Relaxed structures: AlSb/In0.6875Ga0.3125P0.3125Sb0.6875 on AlSb(001)

Each layer is strained to the substrate's lattice, and an alloy is one quasirandom cell.

Bulk In0.6875Ga0.3125P0.3125Sb0.6875, strained in its (001) plane (5 Ga, 11 In, 5 P and 11 Sb atoms), relaxed in r2SCAN+rVV10:
32
Lattice="8.7186 0 0 0 8.7186 0 0 0 12.4084" pbc="T T T"
In 0.004 0.009 0.581
Ga 4.352 0.21 0.673
Ga 8.605 4.3 0.696
In 4.49 4.217 0.815
Sb 2.259 0.134 2.232
P 6.667 4.243 2.183
Sb 2.072 4.274 2.205
Sb 6.456 0.105 2.253
Ga 6.554 2.375 3.691
In 6.52 6.344 3.69
Ga 2.177 2.226 3.809
In 2.208 6.546 3.779
Sb 8.707 2.248 5.231
Sb 4.364 2.332 5.315
Sb 8.707 6.498 5.407
Sb 4.367 6.387 5.499
In 8.689 0.077 6.92
In 4.38 0.042 6.964
In 0.149 4.299 7.108
Ga 4.187 4.31 7.119
Sb 6.44 4.304 8.536
Sb 2.139 0.012 8.644
P 2.264 4.298 8.586
Sb 6.572 0.028 8.664
In 2.069 6.352 10.157
In 6.667 6.478 10.234
In 6.534 2.213 10.346
In 2.183 2.312 10.258
P 4.355 2.151 11.71
P 8.717 2.324 11.708
P 0.005 6.355 11.751
Sb 4.357 6.617 11.77

A superlattice of the two layers (24 Al, 9 Ga, 15 In, 6 P and 42 Sb atoms), relaxed in r2SCAN:
96
Lattice="8.7186 0 0 0 8.7186 0 0 0 37.1069" pbc="T T T"
Al 4.417 0.056 0.731
Al 8.682 0.037 0.807
Al 0.002 4.348 0.817
Al 4.381 4.324 0.815
Sb 2.208 0.029 2.268
Sb 2.192 4.346 2.335
Sb 6.528 0.03 2.36
Sb 6.548 4.347 2.361
Al 2.194 6.562 3.828
Al 2.188 2.169 3.868
Al 6.542 2.187 3.909
Al 6.535 6.546 3.867
Sb 0.015 2.177 5.416
Sb 4.354 2.18 5.421
Sb 0.013 6.548 5.382
Sb 4.354 6.546 5.399
Al 0.006 4.369 6.934
Al 4.354 4.367 6.941
Al 0.003 8.714 6.941
Al 4.358 8.717 6.948
Sb 2.176 -0.001 8.478
Sb 2.179 4.361 8.477
Sb 6.538 4.361 8.476
Sb 6.541 8.718 8.478
Al 2.174 2.18 10.013
Al 6.535 2.177 10.021
Al 2.176 6.539 10.007
Al 6.533 6.541 10.016
Sb 0.001 6.533 11.539
Sb 4.347 6.55 11.547
Sb 0.001 2.183 11.558
Sb 4.347 2.164 11.558
Al 4.343 4.364 13.063
Al 8.714 4.368 13.093
Al 0.011 8.706 13.074
Al 4.33 8.709 13.118
Sb 2.184 4.371 14.625
Sb 6.512 4.374 14.597
Sb 6.553 8.699 14.595
Sb 2.143 8.698 14.679
Al 6.533 2.173 16.092
Al 2.151 2.203 16.171
Al 2.156 6.505 16.232
Al 6.528 6.539 16.156
Sb 4.378 2.121 17.623
Sb 8.661 2.268 17.664
Sb 8.661 6.415 17.745
Sb 4.378 6.612 17.714
Ga 4.38 0.047 19.235
In 8.674 0.017 19.296
In 4.493 4.324 19.326
Ga 8.549 4.299 19.361
Sb 2.287 0.102 20.817
Sb 2.087 4.284 20.775
P 6.606 4.259 20.804
Sb 6.406 0.084 20.918
Ga 6.505 2.382 22.308
In 6.511 6.336 22.342
Ga 2.219 2.219 22.372
In 2.207 6.537 22.393
Sb 0.001 2.25 23.78
Sb 4.351 2.341 23.947
Sb 8.713 6.499 24.03
Sb 4.353 6.384 24.13
In 8.689 0.101 25.515
In 4.381 0.045 25.58
In 0.151 4.279 25.7
Ga 4.182 4.313 25.743
Sb 6.445 4.297 27.14
P 2.258 4.295 27.189
Sb 2.136 0.016 27.252
Sb 6.579 0.031 27.277
In 2.076 6.345 28.757
In 6.676 6.47 28.842
In 2.192 2.32 28.863
In 6.539 2.218 28.963
P 4.355 2.166 30.327
P 0.014 2.336 30.304
P 0.021 6.341 30.347
Sb 4.358 6.606 30.385
In 0.038 0.006 31.54
Ga 4.344 0.214 31.68
Ga 8.622 4.296 31.72
In 4.494 4.215 31.872
Sb 2.244 0.137 33.246
Sb 6.497 0.116 33.181
P 6.694 4.239 33.217
Sb 2.068 4.264 33.272
In 6.57 6.402 34.639
Ga 6.614 2.324 34.676
In 2.199 6.561 34.813
Ga 2.151 2.202 34.868
Sb 4.423 2.234 36.258
Sb 8.688 2.196 36.351
Sb 4.433 6.512 36.442
Sb 8.688 6.55 36.455
